Relaxed crystal structures

Ca2NiSn6 (Fm-3m), relaxed in r2SCAN:
{"group": "Fm-3m", "cell": {"a": 9.697}, "sites": [["Sn", "24e", 0.2654, 0, 0], ["Ca", "8c", 0.25, 0.25, 0.25], ["Ni", "4a", 0, 0, 0]]}

La6Sn2C (Fm-3m), relaxed in r2SCAN:
{"group": "Fm-3m", "cell": {"a": 10.265}, "sites": [["La", "24e", 0.2459, 0, 0], ["Sn", "8c", 0.25, 0.25, 0.25], ["C", "4a", 0, 0, 0]]}

Sc6Sn2B (Fm-3m), relaxed in r2SCAN:
{"group": "Fm-3m", "cell": {"a": 9.167}, "sites": [["Sc", "24e", 0.2493, 0, 0], ["Sn", "8c", 0.25, 0.25, 0.25], ["B", "4a", 0, 0, 0]]}

Sr2Pt6Sn (Fm-3m), relaxed in PBEsol:
{"group": "Fm-3m", "cell": {"a": 9}, "sites": [["Pt", "24e", 0.285, 0, 0], ["Sr", "8c", 0.25, 0.25, 0.25], ["Sn", "4a", 0, 0, 0]]}

Ni6Sn2C (Fm-3m), relaxed in PBEsol:
{"group": "Fm-3m", "cell": {"a": 7.516}, "sites": [["Ni", "24e", 0.2507, 0, 0], ["Sn", "8c", 0.25, 0.25, 0.25], ["C", "4a", 0, 0, 0]]}

Ti6Sn2H (I4/mmm), relaxed in r2SCAN:
{"group": "I4/mmm", "cell": {"a": 6.017, "c": 8.013}, "sites": [["Ti", "4e", 0, 0, 0.2577], ["Ti", "8h", 0.248, 0.248, 0], ["Sn", "4d", 0, 0.5, 0.25], ["H", "2a", 0, 0, 0]]}

Ti6Sn2H (I4/mmm), no spin, relaxed in r2SCAN:
{"group": "I4/mmm", "cell": {"a": 5.906, "c": 8.246}, "sites": [["Ti", "4e", 0, 0, 0.2524], ["Ti", "8h", 0.2504, 0.2504, 0], ["Sn", "4d", 0, 0.5, 0.25], ["H", "2a", 0, 0, 0]]}

Ti6Sn2B (Fm-3m), relaxed in r2SCAN:
{"group": "Fm-3m", "cell": {"a": 8.464}, "sites": [["Ti", "24e", 0.2584, 0, 0], ["Sn", "8c", 0.25, 0.25, 0.25], ["B", "4a", 0, 0, 0]]}

Hf6Sn2C (Fm-3m), relaxed in PBEsol:
{"group": "Fm-3m", "cell": {"a": 8.844}, "sites": [["Hf", "24e", 0.2561, 0, 0], ["Sn", "8c", 0.25, 0.25, 0.25], ["C", "4a", 0, 0, 0]]}

Zr6Sn2C (Fm-3m), relaxed in PBEsol:
{"group": "Fm-3m", "cell": {"a": 8.944}, "sites": [["Zr", "24e", 0.2535, 0, 0], ["Sn", "8c", 0.25, 0.25, 0.25], ["C", "4a", 0, 0, 0]]}

Mn6Sn2C (Fm-3m), relaxed in r2SCAN:
{"group": "Fm-3m", "cell": {"a": 8.11}, "sites": [["Mn", "24e", 0.2528, 0, 0], ["Sn", "8c", 0.25, 0.25, 0.25], ["C", "4a", 0, 0, 0]]}
